Relaxed structures: GaSe on HgI2

In the stack, the two sheets are strained by up to about 3% to share a cell.

The stack (Ga38Hg12I24Se38), relaxed in r2SCAN+rVV10:
112
Lattice="9.8363 0 0 -2.0388 23.3613 0 0 0 25.9748" pbc="T T F"
I 1.963 0.973 7.006
I 5.892 2.92 7.006
I -0.018 4.867 7.005
I 3.914 6.814 7.004
I 7.844 8.761 7.004
I 1.938 10.708 7.005
I 5.864 12.655 7.007
I -0.044 14.601 7.007
I 3.883 16.548 7.007
I 7.812 18.494 7.006
I 1.902 20.441 7.006
I 5.833 22.387 7.006
Hg 0 -0.002 8.793
Hg 3.929 1.946 8.788
Hg 7.857 3.895 8.791
Hg 1.949 5.842 8.788
Hg 5.878 7.788 8.793
Hg -0.03 9.733 8.79
Hg 3.898 11.68 8.793
Hg 7.827 13.628 8.79
Hg 1.919 15.576 8.795
Hg 5.848 17.523 8.793
Hg -0.06 19.468 8.796
Hg 3.869 21.412 8.792
I 8.84 1.945 10.576
I 2.935 3.9 10.574
I 6.868 5.848 10.587
I 0.961 7.786 10.593
I 4.892 9.726 10.588
I -1.012 11.676 10.58
I 2.916 13.629 10.586
I 6.837 15.577 10.592
I 0.926 17.523 10.595
I 4.857 19.47 10.595
I -1.049 21.414 10.598
I 2.875 23.357 10.589
Se 5.94 0.993 14.215
Se 9.458 2.222 14.232
Se 3.139 3.443 14.231
Se 6.65 4.669 14.215
Se 0.33 5.901 14.203
Se 3.846 7.136 14.197
Se 7.365 8.367 14.199
Se 1.045 9.6 14.203
Se 4.559 10.831 14.216
Se 8.07 12.059 14.228
Se 1.75 13.283 14.221
Se 5.272 14.513 14.208
Se -1.043 15.741 14.204
Se 2.475 16.968 14.207
Se 5.989 18.198 14.209
Se -0.332 19.431 14.205
Se 3.184 20.664 14.202
Se 6.701 21.893 14.2
Se 0.38 23.122 14.203
Ga 0.305 0.17 15.38
Ga 3.819 1.393 15.385
Ga 7.336 2.629 15.387
Ga 1.026 3.863 15.386
Ga 4.541 5.096 15.381
Ga 8.051 6.318 15.377
Ga 1.728 7.548 15.374
Ga 5.252 8.776 15.377
Ga 8.772 10.007 15.38
Ga 2.448 11.236 15.383
Ga 5.953 12.471 15.385
Ga -0.361 13.699 15.386
Ga 3.163 14.925 15.383
Ga 6.683 16.153 15.379
Ga 0.358 17.382 15.374
Ga 3.868 18.615 15.377
Ga 7.389 19.844 15.377
Ga 1.072 21.075 15.377
Ga 4.596 22.302 15.376
Ga 0.302 0.172 17.811
Ga 3.818 1.396 17.814
Ga 7.337 2.63 17.813
Ga 1.026 3.86 17.812
Ga 4.54 5.093 17.812
Ga 8.05 6.317 17.811
Ga 1.727 7.55 17.811
Ga 5.252 8.779 17.811
Ga 8.772 10.01 17.813
Ga 2.451 11.237 17.812
Ga 5.957 12.469 17.812
Ga -0.359 13.696 17.813
Ga 3.163 14.926 17.814
Ga 6.683 16.155 17.812
Ga 0.358 17.384 17.808
Ga 3.867 18.614 17.811
Ga 7.389 19.842 17.812
Ga 1.072 21.073 17.812
Ga 4.594 22.302 17.81
Se 5.937 0.987 18.98
Se 9.453 2.219 18.978
Se 3.137 3.448 18.98
Se 6.651 4.677 18.982
Se 0.329 5.907 18.98
Se 3.845 7.138 18.979
Se 7.365 8.366 18.978
Se 1.046 9.595 18.981
Se 4.562 10.823 18.982
Se 8.076 12.054 18.979
Se 1.758 13.283 18.98
Se 5.276 14.516 18.982
Se -1.044 15.745 18.981
Se 2.47 16.972 18.982
Se 5.986 18.202 18.978
Se -0.332 19.431 18.978
Se 3.186 20.662 18.98
Se 6.703 21.889 18.982
Se 0.379 23.118 18.981
